Crystal record: Sr3Mg2As4 (C2/m)

This crystal was built from Ba3Mg2As4 (C2/m; itself a constructed crystal) by replacing Ba by Sr.

Method
VASP relaxed the cell in r2SCAN, with PBE PAW potentials (Mg, As, Sr_sv), a 520 eV cutoff, Gaussian smearing of 0.02 eV. A copy was also relaxed with PBEsol (VASP) and the machine-learned potential PET-OMat-S.

Computing times, on virtual CPUs of a shared AMD EPYC server
Method | k-points | One run
r2SCAN (VASP) | 6×4×6 | not given
r2SCAN (GPAW) | 6×4×6 | 11 min on 8 CPUs
PBEsol (VASP) | 6×4×6 | not given
TPSS (VASP) | 6×4×6 | not given
Hartree-Fock (VASP) | 3×2×3 | not given
HSE06 (VASP) | 3×2×3 | not given
PET-OMat-S | n/a | under 1 s on 1 CPU
One run is the wall time to compute the 9-atom cell from scratch, at fixed geometry with those k-points, plus any analysis of its bands, orbitals and charges, which differs between methods.

Structure
data_Sr3Mg2As4
_symmetry_space_group_name_H-M 'C2/m'
_symmetry_Int_Tables_number 12
_cell_length_a 16.383
_cell_length_b 4.435
_cell_length_c 7.109
_cell_angle_alpha 90
_cell_angle_beta 111.98
_cell_angle_gamma 90
loop_
_atom_site_label
_atom_site_fract_x
_atom_site_fract_y
_atom_site_fract_z
Mg1 0.3243 0 0.0219
As1 0.2081 0 0.1986
As2 0.491 0 0.3164
Sr1 0 0 0
Sr2 0.14 0 0.5609

Properties
Property | Method and value
Formation energy (eV/atom) | r2SCAN gives −1.179, PBEsol gives −0.980, PET-OMat-S gives −0.969
Volume per atom (Å³) | r2SCAN gives 26.61, PBEsol gives 25.92, PET-OMat-S gives 26.98
Bulk modulus (GPa) | PET-OMat-S gives 41

It has no band gap in r2SCAN.

Stability
At 0 K, PET-OMat-S finds no imaginary vibration in a supercell of 18 atoms.